Relaxed point defects in BiRb3O3 (P213)

Each is one defect in a periodic cell, named by the atoms that it adds and removes. Nearby atoms may have rearranged, and its site needn't be the most stable one. Unless it was free, the lattice is the bulk crystal's, which may come from another functional.

One O vacancy (Bi8O23Rb24, charge +2), relaxed in r2SCAN+rVV10:
55
Lattice="8.6705 8.6705 0 8.6705 0 -8.6705 0 8.6705 -8.6705" pbc="T T T"
Bi 10.227 10.382 -15.435
O 7.259 8.448 -15.139
Bi 15.448 15.064 -14.98
O 13.417 15.153 -14.552
O 10.787 10.044 -13.543
Rb 12.652 12.687 -13.339
O 15.073 11.44 -12.693
Rb 9.045 12.641 -12.616
Rb 8.275 8.959 -12.535
O 9.009 6.534 -11.364
Rb 6.208 6.213 -11.132
Bi 11.038 6.687 -10.973
Bi 11.039 15.387 -11.038
O 11.446 13.348 -10.931
O 5.918 9.02 -10.753
O 14.569 9.005 -10.794
Bi 6.341 11.043 -10.594
Bi 14.978 11.033 -10.648
Rb 11.147 10.569 -10.494
O 8.386 10.907 -10.265
O 8.341 2.225 -10.23
Rb 8.965 4.72 -9.029
O 2.215 7.145 -9
Rb 8.32 8.303 -9.021
Rb 9.035 13.39 -9.05
O 10.933 7.039 -8.926
Rb 4.693 8.298 -8.352
Rb 3.932 4.727 -8.299
Rb 12.643 4.788 -8.29
O 6.508 5.989 -8.345
Rb 13.386 8.359 -8.317
O 6.57 14.6 -8.313
O 12.668 10.82 -7.112
Rb 6.615 2.553 -6.766
O 10.369 3.716 -6.699
Bi 10.658 10.58 -6.713
Rb 7.171 11.261 -6.716
O 10.093 12.571 -6.563
O 6.944 8.471 -6.477
Bi 6.686 6.409 -6.325
Rb 1.875 6.66 -6.193
Rb 10.617 6.854 -6.164
O 4.663 6.452 -5.89
Rb 4.75 0.409 -4.688
Rb 3.963 3.99 -4.676
O 10.788 10.162 -4.69
Rb 4.736 8.994 -4.628
Rb 8.303 9.008 -3.996
O 6.444 2.824 -3.944
Rb 0.39 3.955 -3.902
O 9.021 6.542 -2.814
Rb 6.203 6.178 -2.472
O 2.798 4.66 -2.182
Rb 2.42 1.869 -1.996
Rb 8.234 8.234 -0.494

One Bi vacancy (Bi7O24Rb24, charge -3), relaxed in r2SCAN+rVV10:
55
Lattice="8.6705 8.6705 0 8.6705 0 -8.6705 0 8.6705 -8.6705" pbc="T T T"
O 7.165 8.308 -15.095
Bi 15.321 14.965 -14.985
O 13.3 15.208 -14.629
Rb 11.662 11.636 -14.364
O 10.902 9.346 -12.866
O 15.203 11.38 -12.719
Rb 8.248 9.087 -12.592
Rb 9.004 12.586 -12.464
O 8.962 6.587 -11.502
Rb 6.159 6.166 -11.184
Bi 11.027 6.854 -11.218
Bi 11.027 15.32 -11.048
O 5.843 8.966 -10.758
O 14.656 8.976 -10.784
O 11.37 13.296 -10.803
Bi 14.964 11.031 -10.695
Bi 6.122 11.031 -10.485
Rb 11.08 10.475 -10.409
O 8.308 2.247 -10.188
O 8.136 10.943 -9.888
O 10.94 7.452 -9.204
Rb 9.077 4.748 -9.093
Rb 8.238 8.241 -9.101
O 2.241 7.162 -9.035
Rb 9.024 13.412 -8.924
O 6.577 5.843 -8.377
O 6.552 14.661 -8.37
Rb 12.58 4.886 -8.337
Rb 4.744 8.251 -8.265
Rb 13.408 8.42 -8.309
Rb 3.944 4.781 -8.21
O 4.492 10.905 -8.002
O 12.727 10.851 -7.067
Rb 6.94 11.084 -6.863
Rb 7.126 2.561 -6.74
Bi 10.699 10.69 -6.644
O 9.391 4.445 -6.451
O 10.271 12.719 -6.498
O 7.435 8.14 -6.397
Bi 6.84 6.128 -6.313
Rb 10.476 6.917 -6.257
Rb 1.92 7.121 -6.11
O 4.767 6.445 -5.893
Rb 4.888 8.997 -4.751
Rb 4.784 0.465 -4.718
Rb 4.035 4.035 -4.634
O 10.852 10.28 -4.613
O 6.444 2.784 -3.897
Rb 0.461 3.955 -3.893
Rb 8.419 9.036 -3.936
O 8.972 6.56 -2.693
Rb 6.176 6.183 -2.488
O 2.775 4.773 -2.227
Rb 2.558 1.932 -1.554
Rb 8.31 8.315 -0.362

One Bi vacancy (Bi7O24Rb24, charge -2, atomic moments summing to 0.8 μB), loosely relaxed in r2SCAN+rVV10:
55
Lattice="8.6705 8.6705 0 8.6705 0 -8.6705 0 8.6705 -8.6705" pbc="T T T"
O 7.198 8.273 -15.09
Bi 15.348 14.924 -14.987
O 13.339 15.105 -14.504
Rb 12.198 12.228 -13.658
O 10.896 9.682 -12.912
O 15.054 11.423 -12.701
Rb 8.293 9.093 -12.579
Rb 9.065 12.519 -12.597
O 8.969 6.577 -11.537
Rb 6.106 6.126 -11.23
Bi 11.019 6.785 -11.176
Bi 11.013 15.342 -11.095
O 11.447 13.317 -10.932
O 5.858 8.913 -10.769
O 14.622 8.955 -10.771
Bi 14.907 11.011 -10.666
Rb 11.046 10.468 -10.376
Bi 6.155 10.945 -10.424
O 8.266 2.241 -10.21
O 8.155 10.9 -9.848
O 10.921 7.347 -9.169
Rb 9.011 4.755 -9.066
O 2.218 7.165 -9.07
Rb 8.23 8.199 -9.077
Rb 9.001 13.414 -8.992
O 4.991 11.018 -8.554
O 6.49 5.874 -8.379
O 6.485 14.639 -8.363
Rb 4.685 8.287 -8.263
Rb 13.391 8.366 -8.288
Rb 3.866 4.755 -8.234
Rb 12.403 4.833 -8.236
O 12.738 10.838 -7.039
Rb 7.354 2.546 -6.769
Rb 7.119 11.104 -6.813
Bi 10.712 10.601 -6.642
O 9.814 4.384 -6.529
O 10.15 12.601 -6.549
O 7.242 8.209 -6.404
Bi 6.713 6.191 -6.329
Rb 10.463 6.909 -6.204
Rb 1.823 7.271 -6.08
O 4.673 6.449 -5.911
Rb 4.819 0.456 -4.728
Rb 3.966 4.02 -4.671
Rb 4.776 8.946 -4.645
O 10.823 10.237 -4.593
Rb 0.392 3.946 -3.915
Rb 8.341 8.996 -3.939
O 6.398 2.887 -3.841
O 8.965 6.513 -2.751
Rb 6.159 6.066 -2.466
O 2.734 4.728 -2.221
Rb 2.464 1.942 -1.701
Rb 8.257 8.265 -0.411

One interstitial O atom (Bi8O25Rb24, charge -2), loosely relaxed in r2SCAN+rVV10:
57
Lattice="8.6705 8.6705 0 8.6705 0 -8.6705 0 8.6705 -8.6705" pbc="T T T"
O 12.736 10.944 -15.467
O 7.095 8.352 -15.182
Bi 10.627 10.764 -15.157
Bi 15.385 14.999 -15.003
O 13.372 15.202 -14.577
Rb 12.722 12.759 -13.377
O 10.873 9.703 -13.168
Rb 8.281 9.013 -12.688
O 15.157 11.461 -12.723
Rb 9.053 12.585 -12.684
O 8.954 6.558 -11.43
Rb 6.195 6.235 -11.107
Bi 11.008 6.75 -11.123
Bi 11.022 15.195 -11.062
O 11.384 13.152 -10.998
O 5.832 9.008 -10.78
O 14.604 9.002 -10.815
Bi 6.253 11.036 -10.664
Bi 14.927 11.053 -10.705
Rb 11.094 10.428 -10.549
O 8.265 2.309 -10.294
O 8.273 10.862 -10.251
O 10.91 7.291 -9.114
Rb 8.238 8.269 -9.095
Rb 9.098 4.67 -8.996
Rb 8.987 13.283 -9.006
O 10.911 15.32 -9.037
O 6.578 5.868 -8.385
Rb 13.405 8.328 -8.358
Rb 3.979 4.647 -8.296
Rb 12.568 4.718 -8.255
Rb 4.47 8.42 -8.287
O 6.536 14.54 -8.348
O 1.935 9.479 -8.167
O 12.689 10.748 -7.085
Rb 6.874 2.434 -6.849
Rb 6.771 11.11 -6.802
Bi 10.638 10.637 -6.749
O 10.241 12.657 -6.555
O 10.333 4.386 -6.521
O 7.188 8.31 -6.48
Bi 6.717 6.287 -6.356
Rb 1.875 7.098 -6.329
Rb 10.576 7.003 -6.249
O 4.688 6.43 -5.959
Rb 4.794 9.032 -4.755
Rb 4.698 0.417 -4.725
Rb 3.932 4.02 -4.718
O 10.74 10.185 -4.731
O 6.397 2.768 -4.028
Rb 0.398 3.975 -3.963
Rb 8.317 8.997 -3.966
O 8.977 6.484 -2.808
Rb 6.204 6.226 -2.439
O 2.773 4.723 -2.231
Rb 2.406 1.913 -1.885
Rb 8.407 8.305 -0.422

One interstitial O atom (Bi8O25Rb24, charge -1, atomic moments summing to 0.8 μB), loosely relaxed in r2SCAN+rVV10:
57
Lattice="8.6705 8.6705 0 8.6705 0 -8.6705 0 8.6705 -8.6705" pbc="T T T"
O 7.07 8.352 -15.155
Bi 10.788 10.825 -15.224
Bi 15.353 15 -15.009
O 13.324 15.185 -14.622
O 10.822 10.022 -13.25
Rb 12.784 12.766 -13.338
Rb 8.291 9.007 -12.687
O 15.157 11.445 -12.707
Rb 9.039 12.55 -12.644
O 8.96 6.559 -11.422
Rb 6.2 6.24 -11.102
Bi 11.003 6.719 -11.076
Bi 11.031 15.202 -11.111
O 11.389 13.16 -10.994
O 5.85 8.995 -10.78
O 14.568 9.002 -10.823
Bi 6.268 11.023 -10.656
Bi 14.944 11.042 -10.686
Rb 11.104 10.463 -10.536
O 8.286 2.261 -10.278
O 8.295 10.855 -10.254
O 10.893 7.181 -9.052
Rb 8.245 8.275 -9.066
O 10.928 15.416 -9.091
Rb 9.039 4.673 -9.027
Rb 8.996 13.311 -9.033
O 6.557 5.894 -8.377
Rb 13.378 8.348 -8.352
O 6.549 14.578 -8.366
Rb 3.965 4.671 -8.313
Rb 12.611 4.781 -8.302
Rb 4.521 8.383 -8.299
O 1.858 9.366 -8.015
O 12.698 10.78 -7.088
O 4.175 10.991 -6.887
Rb 6.871 2.428 -6.829
Rb 6.878 11.126 -6.796
Bi 10.654 10.641 -6.741
O 10.226 12.66 -6.57
O 10.238 4.265 -6.525
O 7.156 8.317 -6.455
Bi 6.687 6.296 -6.345
Rb 1.855 6.99 -6.348
Rb 10.536 6.95 -6.227
O 4.661 6.457 -5.945
Rb 4.779 9.048 -4.751
Rb 4.694 0.409 -4.723
Rb 3.945 4.01 -4.711
O 10.748 10.2 -4.72
O 6.407 2.749 -4.02
Rb 0.403 3.961 -3.961
Rb 8.325 9.004 -3.966
O 8.988 6.48 -2.85
Rb 6.215 6.226 -2.469
O 2.754 4.694 -2.23
Rb 2.387 1.853 -1.849
Rb 8.345 8.264 -0.435

One interstitial Rb atom (Bi8O24Rb25, charge +1), relaxed in r2SCAN+rVV10:
57
Lattice="8.6705 8.6705 0 8.6705 0 -8.6705 0 8.6705 -8.6705" pbc="T T T"
Bi 10.559 10.581 -15.171
O 7.058 8.407 -15.128
Bi 15.352 15.045 -15.03
O 13.35 15.099 -14.541
Rb 12.638 12.656 -13.305
O 10.803 10.235 -13.16
Rb 8.407 4.511 -12.784
O 15.081 11.338 -12.684
Rb 8.268 9.058 -12.595
Rb 9.055 12.617 -12.512
O 8.969 6.654 -11.302
Bi 11.032 6.774 -11.02
Bi 11.005 15.322 -10.979
Rb 6.123 6.388 -10.948
O 11.462 13.315 -10.782
O 14.598 9.001 -10.712
O 5.671 9.12 -10.623
Bi 15.072 11.009 -10.636
Bi 6.281 11.115 -10.589
Rb 11.151 10.542 -10.519
O 8.466 2.174 -10.369
O 8.288 10.884 -10.128
Rb 2.936 9.91 -9.573
Rb 9.124 4.63 -9.024
O 10.953 7.123 -8.988
Rb 8.379 8.302 -8.972
O 2.343 7.158 -8.945
Rb 9.029 13.335 -8.878
O 6.52 14.609 -8.371
Rb 4.076 4.727 -8.289
Rb 13.337 8.385 -8.271
Rb 12.587 4.714 -8.237
O 6.685 5.806 -8.241
Rb 4.934 8.141 -8.063
O 3.906 10.642 -7.061
O 12.756 10.908 -7.052
Bi 10.698 10.66 -6.95
Rb 6.857 2.488 -6.778
Rb 6.783 11.015 -6.769
O 10.202 3.94 -6.461
O 7.198 8.258 -6.41
Bi 6.853 6.232 -6.216
Rb 2.005 6.729 -6.155
Rb 10.566 6.767 -6.209
O 10.227 12.508 -6.069
O 4.817 6.436 -5.835
O 10.678 9.401 -5.33
Rb 4.233 4.089 -4.761
Rb 4.732 0.38 -4.74
Rb 4.715 9.022 -4.618
O 6.491 2.723 -3.961
Rb 8.267 8.827 -3.963
Rb 1.871 2.526 -3.427
O 8.964 6.464 -2.559
Rb 6.138 6.215 -2.397
O 2.869 4.763 -2.275
Rb 8.288 8.282 -0.358

One interstitial Bi atom (Bi9O24Rb24, charge +3), loosely relaxed in r2SCAN+rVV10:
57
Lattice="8.6705 8.6705 0 8.6705 0 -8.6705 0 8.6705 -8.6705" pbc="T T T"
Bi 10.628 10.852 -15.507
O 15.502 16.906 -15.166
Bi 15.054 14.93 -15.099
O 12.901 15.026 -15.013
O 10.707 10.462 -13.506
Rb 12.6 12.705 -13.242
Rb 8.323 8.917 -12.847
Rb 8.936 12.683 -12.744
O 15.093 11.914 -12.35
O 9.115 6.634 -11.275
Rb 6.202 6.104 -11.145
O 5.928 8.811 -11.078
Bi 6.114 10.864 -11.141
Bi 11.018 15.351 -11.019
O 14.48 9.098 -10.904
Bi 11.097 6.726 -10.843
O 11.385 13.326 -10.826
Rb 10.913 10.641 -10.686
Bi 14.909 11.087 -10.474
O 8.032 11.023 -10.329
O 8.278 2.191 -10.078
Rb 8.151 8.371 -9.081
Rb 9.04 13.412 -9.088
Rb 8.738 4.748 -9.02
O 2.199 7.189 -9.012
O 10.94 6.841 -8.686
O 6.25 14.623 -8.464
Rb 4.686 8.378 -8.394
Rb 13.275 8.558 -8.427
Rb 3.922 4.779 -8.288
O 6.424 6.077 -8.34
Rb 6.211 11.936 -8.238
Bi 12.113 5.139 -8.031
O 3.97 10.994 -7.215
Rb 6.768 2.378 -6.992
O 12.685 10.922 -7.022
O 10.489 4.352 -6.799
Bi 10.652 10.722 -6.821
O 10.058 12.691 -6.512
Bi 6.583 6.274 -6.286
Rb 1.857 6.775 -6.268
O 7.195 8.259 -6.255
Rb 10.075 7.19 -5.921
O 4.576 6.532 -5.822
Rb 7.528 10.841 -5.774
Rb 13.167 8.942 -4.877
Rb 4.65 9.151 -4.789
O 10.521 10.172 -4.813
Rb 3.959 3.987 -4.713
O 6.52 2.558 -4.429
Rb 0.509 4.046 -3.749
Rb 8.3 8.904 -3.571
O 8.985 6.48 -2.721
Rb 6.134 6.266 -2.557
Rb 2.382 1.842 -1.888
O 2.829 4.716 -1.905
Rb 8.226 8.233 -0.306

One interstitial Bi atom (Bi9O24Rb24, charge +2, atomic moments summing to 0.7 μB), loosely relaxed in r2SCAN+rVV10:
57
Lattice="8.6705 8.6705 0 8.6705 0 -8.6705 0 8.6705 -8.6705" pbc="T T T"
Bi 10.599 10.777 -15.485
O 6.89 8.291 -15.158
Bi 15.091 14.978 -15.082
O 12.979 15.101 -14.939
O 10.676 10.446 -13.467
Rb 12.604 12.7 -13.306
Rb 8.316 8.913 -12.807
Rb 8.951 12.691 -12.742
O 15.09 11.824 -12.42
O 8.969 6.566 -11.279
Rb 6.161 6.102 -11.175
O 5.928 8.83 -11.072
Bi 6.113 10.884 -11.108
Bi 10.999 6.773 -10.993
Bi 11.012 15.375 -11.027
O 14.518 9.078 -10.895
O 11.412 13.355 -10.861
Rb 10.898 10.666 -10.664
Bi 14.918 11.076 -10.508
O 11.509 4.753 -10.324
O 8.013 11.046 -10.266
O 8.288 2.189 -10.127
Rb 8.726 4.738 -9.055
Rb 8.204 8.346 -9.096
Rb 9.02 13.421 -9.066
O 2.206 7.184 -9.014
O 10.867 6.858 -8.641
O 6.354 14.667 -8.456
O 6.438 6.059 -8.37
Rb 4.711 8.348 -8.402
Rb 13.244 8.524 -8.447
Rb 3.926 4.781 -8.305
Rb 6.054 12.008 -8.197
Bi 11.996 5.185 -8.09
O 3.946 10.816 -7.159
Rb 6.798 2.392 -6.984
O 12.732 10.934 -7.015
O 10.42 4.267 -6.817
Bi 10.701 10.72 -6.825
O 10.125 12.692 -6.523
Bi 6.621 6.25 -6.318
Rb 1.872 6.78 -6.252
O 7.247 8.23 -6.274
O 4.616 6.523 -5.896
Rb 10.122 7.19 -5.897
Rb 7.55 10.817 -5.881
Rb 13.208 8.979 -4.879
Rb 4.634 9.111 -4.768
O 10.548 10.176 -4.815
Rb 3.955 4.043 -4.681
O 6.532 2.603 -4.394
Rb 0.498 4.041 -3.776
Rb 8.303 8.905 -3.604
O 8.976 6.484 -2.716
Rb 6.083 6.272 -2.527
Rb 2.388 1.861 -1.858
Rb 8.232 8.243 -0.31

O in place of one Rb atom (Bi8O25Rb23, charge +1), loosely relaxed in r2SCAN+rVV10:
56
Lattice="8.6705 8.6705 0 8.6705 0 -8.6705 0 8.6705 -8.6705" pbc="T T T"
Bi 10.585 10.699 -15.314
O 7.108 8.262 -15.09
Bi 15.32 14.913 -14.962
O 13.283 15.101 -14.668
O 10.694 10.272 -13.289
Rb 12.714 12.728 -13.233
O 15.13 11.321 -12.722
Rb 8.292 8.848 -12.612
Rb 8.981 12.558 -12.578
O 6.346 11.165 -12.476
O 9.471 6.603 -11.73
Bi 11.383 6.626 -11.023
Bi 10.994 15.278 -11.024
O 11.228 13.225 -10.875
O 14.583 9.018 -10.766
Bi 14.988 11.055 -10.677
Rb 11.183 10.504 -10.592
O 5.791 8.601 -10.486
Bi 6.284 10.875 -10.477
O 6.55 7.298 -10.289
O 8.343 2.266 -10.241
O 8.277 10.869 -10.15
Rb 8.993 4.817 -9.246
O 6.145 6.555 -9.068
O 2.08 6.99 -8.995
O 10.981 7.01 -9.016
Rb 8.684 8.421 -9.006
Rb 9.016 13.33 -8.942
Rb 3.932 4.678 -8.424
Rb 13.392 8.324 -8.295
O 6.553 14.488 -8.332
Rb 12.589 4.706 -8.223
Rb 4.234 8.456 -8.212
O 12.774 10.804 -7.053
O 3.96 10.9 -6.958
Bi 6.74 6.462 -6.783
Rb 6.764 11.201 -6.756
Rb 6.842 2.307 -6.698
Bi 10.744 10.643 -6.664
O 10.004 4.022 -6.582
O 7.192 8.407 -6.52
O 10.326 12.665 -6.529
O 4.817 6.472 -6.163
Rb 10.562 6.735 -6.171
Rb 1.795 6.741 -6.123
Rb 4.069 3.98 -4.73
Rb 4.713 9.07 -4.707
Rb 4.699 0.175 -4.606
O 10.87 10.227 -4.644
Rb 0.341 4.007 -3.981
Rb 8.357 9.057 -3.993
O 8.984 6.552 -2.885
Rb 6.308 6.253 -2.395
O 2.955 4.565 -2.207
Rb 2.375 1.901 -1.915
Rb 8.261 8.295 -0.371

O in place of one Rb atom (Bi8O25Rb23, charge -1), loosely relaxed in r2SCAN+rVV10:
56
Lattice="8.6705 8.6705 0 8.6705 0 -8.6705 0 8.6705 -8.6705" pbc="T T T"
Bi 10.588 10.592 -15.455
O 6.997 8.276 -15.218
Bi 15.282 14.912 -15.026
O 13.234 15.046 -14.737
O 10.667 10.109 -13.441
Rb 12.654 12.62 -13.351
O 15.094 11.254 -12.788
Rb 8.161 8.93 -12.726
Rb 9.012 12.528 -12.718
O 9.187 6.61 -11.654
Bi 11.151 6.593 -11.064
Bi 10.974 15.206 -11.057
O 11.262 13.158 -10.905
O 14.541 8.928 -10.812
O 5.386 9.309 -10.766
Bi 6.2 11.193 -10.828
Bi 14.936 10.965 -10.741
Rb 10.913 10.348 -10.537
O 8.183 10.758 -10.543
O 8.295 2.142 -10.321
Rb 8.081 8.085 -9.266
Rb 8.977 4.638 -9.133
O 10.851 6.971 -9.054
O 2.177 6.969 -9.028
Rb 8.975 13.114 -9.026
Rb 3.994 4.715 -8.42
Rb 4.682 8.165 -8.382
Rb 13.29 8.247 -8.382
O 6.551 14.478 -8.384
Rb 12.589 4.61 -8.314
O 6.607 5.542 -8.095
O 9.447 10.233 -8.034
O 3.954 10.666 -7.153
O 12.663 10.735 -7.217
Rb 6.797 10.92 -6.951
Rb 6.797 2.456 -6.932
O 10.225 3.959 -6.62
Bi 10.724 10.822 -6.622
O 7.032 8.206 -6.513
O 10.305 12.794 -6.4
Rb 10.425 6.8 -6.34
Bi 6.623 6.216 -6.155
Rb 1.818 6.873 -6.196
O 4.562 6.418 -5.906
Rb 4.638 9.019 -4.767
O 10.689 9.981 -4.77
Rb 4.704 0.243 -4.745
Rb 3.976 4.042 -4.67
O 6.344 2.735 -4.228
Rb 8.229 8.908 -4.039
Rb 0.219 4.009 -3.911
O 8.937 6.464 -2.775
Rb 6.217 6.205 -2.436
O 2.727 4.524 -2.255
Rb 2.48 1.737 -1.917
Rb 8.267 8.203 -0.427

O in place of one Rb atom (Bi8O25Rb23, charge -3), loosely relaxed in r2SCAN+rVV10:
56
Lattice="8.6705 8.6705 0 8.6705 0 -8.6705 0 8.6705 -8.6705" pbc="T T T"
Bi 10.769 10.737 -15.288
O 7.167 8.336 -15.101
Bi 15.357 14.993 -14.964
O 13.307 15.198 -14.765
O 10.86 10.274 -13.271
Rb 12.912 12.971 -13.049
Rb 4.826 8.708 -12.898
O 15.269 11.305 -12.79
Rb 8.392 9.122 -12.678
Rb 9.14 12.748 -12.657
O 9.249 6.633 -11.68
Bi 11.214 6.724 -11.065
Bi 11.207 15.303 -10.965
O 4.724 6.611 -10.775
O 11.191 13.196 -10.838
O 14.565 9.116 -10.735
Bi 15.076 11.126 -10.731
Bi 6.464 11.484 -10.703
Rb 11.072 10.491 -10.454
O 5.312 9.847 -10.364
O 8.424 2.23 -10.287
O 8.316 10.691 -10.211
Rb 7.325 7.574 -9.758
Rb 9.183 4.675 -9.048
O 10.951 7.055 -9.039
Rb 9.067 13.376 -9.037
O 2.177 7.016 -8.901
Rb 4.201 4.824 -8.547
Rb 12.712 4.708 -8.28
Rb 4.547 8.283 -8.261
Rb 13.392 8.381 -8.282
O 6.613 14.61 -8.327
O 6.858 5.314 -7.821
O 12.657 10.883 -7.294
O 4.126 10.842 -6.968
Rb 6.916 10.949 -7.003
Rb 6.772 2.469 -6.863
Bi 10.68 10.622 -6.744
O 7.147 8.24 -6.606
O 10.411 4.102 -6.526
O 10.163 12.614 -6.503
Rb 10.513 6.884 -6.286
Rb 1.882 6.696 -6.178
Bi 6.726 6.294 -6.02
O 4.648 6.466 -5.846
Rb 4.058 3.884 -4.786
Rb 4.792 9.127 -4.717
O 10.962 10.163 -4.739
O 6.562 2.71 -4.115
Rb 8.465 8.969 -3.995
Rb 0.41 3.993 -3.935
O 8.831 6.54 -2.734
Rb 6.179 6.394 -2.383
O 2.899 4.67 -2.295
Rb 2.581 1.853 -1.935
Rb 8.367 8.275 -0.425

O in place of one Rb atom (Bi8O25Rb23, charge -2, atomic moments summing to 0.8 μB), loosely relaxed in r2SCAN+rVV10:
56
Lattice="8.6705 8.6705 0 8.6705 0 -8.6705 0 8.6705 -8.6705" pbc="T T T"
Bi 10.578 10.581 -15.444
O 7.024 8.241 -15.22
Bi 15.269 14.89 -15.015
O 13.217 15.049 -14.742
O 10.698 10.163 -13.421
Rb 12.65 12.611 -13.346
Rb 8.188 8.93 -12.752
O 15.098 11.264 -12.765
Rb 9.016 12.566 -12.753
O 9.226 6.589 -11.724
Bi 11.171 6.603 -11.071
Bi 10.976 15.237 -11.073
Bi 6.216 11.186 -10.865
O 11.261 13.19 -10.925
O 14.534 8.922 -10.809
O 5.518 9.252 -10.759
O 8.215 10.833 -10.677
Bi 14.908 10.968 -10.721
Rb 10.924 10.379 -10.464
O 8.256 2.151 -10.239
Rb 8.073 8.138 -9.287
Rb 8.947 4.677 -9.157
O 10.826 6.976 -9.067
O 2.161 7.02 -9.047
Rb 9 13.072 -9.002
Rb 3.932 4.691 -8.382
Rb 4.688 8.142 -8.383
Rb 13.27 8.266 -8.363
O 6.549 14.447 -8.374
Rb 12.59 4.607 -8.313
O 6.575 5.563 -8.099
O 9.319 10.303 -8.132
O 12.697 10.772 -7.299
O 3.938 10.654 -7.179
Rb 6.762 2.444 -6.966
Rb 6.821 10.929 -6.93
O 10.227 3.957 -6.662
Bi 10.701 10.648 -6.594
O 7.011 8.193 -6.482
Rb 10.409 6.812 -6.354
O 10.311 12.696 -6.434
Rb 1.782 6.758 -6.199
Bi 6.596 6.201 -6.146
O 4.542 6.423 -5.881
Rb 4.647 9.025 -4.766
Rb 4.687 0.263 -4.736
Rb 3.921 3.982 -4.7
O 10.776 10.125 -4.482
O 6.325 2.723 -4.266
Rb 8.282 8.962 -4.047
Rb 0.302 3.925 -3.928
O 8.94 6.498 -2.819
Rb 6.222 6.192 -2.435
O 2.764 4.545 -2.227
Rb 2.505 1.755 -1.798
Rb 8.25 8.189 -0.432

O in place of one Bi atom (Bi7O25Rb24, charge +1), loosely relaxed in r2SCAN+rVV10:
56
Lattice="8.6705 8.6705 0 8.6705 0 -8.6705 0 8.6705 -8.6705" pbc="T T T"
O 12.405 10.833 -15.528
O 10.462 12.22 -15.218
O 7.078 8.32 -15.11
O 10.96 10.843 -15.138
Bi 15.333 14.965 -14.964
O 13.294 15.112 -14.584
O 10.831 10.368 -13.771
Rb 12.683 12.7 -13.29
Rb 8.389 9.032 -12.723
O 15.098 11.411 -12.679
Rb 9.064 12.612 -12.673
O 8.991 6.569 -11.388
Rb 6.226 6.248 -11.08
Bi 11.026 15.343 -11.03
Bi 11.008 6.686 -10.94
O 11.404 13.305 -10.879
O 5.926 9.021 -10.755
O 14.543 9.004 -10.773
Bi 6.391 11.036 -10.661
Bi 14.962 11.033 -10.64
Rb 11.199 10.595 -10.393
O 8.442 10.864 -10.364
O 8.318 2.214 -10.231
O 2.195 7.098 -9.009
Rb 8.273 8.298 -9.032
Rb 9.007 13.347 -9.019
Rb 9.031 4.61 -8.934
O 10.847 6.994 -8.891
Rb 3.949 4.738 -8.262
Rb 12.613 4.694 -8.284
O 6.571 5.913 -8.318
Rb 13.344 8.293 -8.313
Rb 4.601 8.383 -8.293
O 6.535 14.542 -8.321
O 12.628 10.774 -7.152
Rb 6.779 2.416 -6.81
Bi 10.61 10.664 -6.679
Rb 6.779 11.168 -6.731
O 6.982 8.421 -6.457
O 10.215 12.694 -6.528
Bi 6.67 6.373 -6.303
Rb 1.853 6.823 -6.239
Rb 10.586 6.946 -6.13
O 4.637 6.462 -5.916
Rb 4.729 0.395 -4.696
Rb 3.977 3.986 -4.674
Rb 4.674 9.016 -4.67
O 10.785 10.212 -4.66
O 6.472 2.751 -4.026
Rb 8.293 9.025 -3.975
Rb 0.365 3.971 -3.924
O 9.005 6.535 -2.815
Rb 6.217 6.215 -2.437
O 2.748 4.658 -2.197
Rb 2.411 1.87 -1.858
Rb 8.273 8.282 -0.371

O in place of one Bi atom (Bi7O25Rb24, charge -1), loosely relaxed in r2SCAN+rVV10:
56
Lattice="8.6705 8.6705 0 8.6705 0 -8.6705 0 8.6705 -8.6705" pbc="T T T"
O 7.116 8.285 -15.093
Bi 15.312 14.946 -14.988
O 10.213 12.458 -14.945
O 10.722 11.069 -14.806
O 13.284 15.125 -14.567
O 10.712 10.595 -13.39
Rb 12.6 12.679 -13.348
Rb 8.302 9.114 -12.664
O 15.06 11.443 -12.694
Rb 8.866 12.624 -12.491
O 8.982 6.548 -11.437
Rb 6.231 6.195 -11.107
Bi 10.989 15.389 -10.984
Bi 10.984 6.684 -10.932
O 14.457 9.008 -10.853
O 5.984 8.91 -10.845
O 11.422 13.363 -10.847
Bi 14.894 11.032 -10.666
Bi 6.222 10.998 -10.553
Rb 11.039 10.617 -10.523
O 8.25 2.226 -10.233
O 8.314 10.864 -10.042
O 2.142 7.117 -8.957
Rb 8.202 8.257 -9.021
Rb 8.938 13.378 -8.994
Rb 9.06 4.559 -8.869
O 10.789 7.023 -8.891
O 5.071 10.853 -8.594
Rb 4.714 8.248 -8.376
O 6.478 14.656 -8.359
O 6.576 5.801 -8.251
Rb 13.3 8.296 -8.319
Rb 12.592 4.562 -8.2
Rb 3.92 4.739 -8.229
O 12.675 10.794 -7.147
Rb 7.083 11.104 -6.873
Rb 6.904 2.412 -6.82
Bi 10.666 10.632 -6.666
O 10.214 12.66 -6.542
O 7.105 8.284 -6.364
Bi 6.655 6.267 -6.223
Rb 1.826 6.811 -6.183
Rb 10.521 6.759 -6.134
O 4.621 6.477 -5.838
Rb 4.667 9.171 -4.869
Rb 4.767 0.417 -4.701
Rb 4.017 3.937 -4.613
O 10.803 10.236 -4.63
O 6.45 2.691 -4.164
Rb 0.396 3.911 -3.899
Rb 8.309 9.053 -3.942
O 8.959 6.59 -2.73
Rb 6.14 6.184 -2.44
O 2.7 4.659 -2.153
Rb 2.573 1.875 -1.703
Rb 8.229 8.315 -0.368
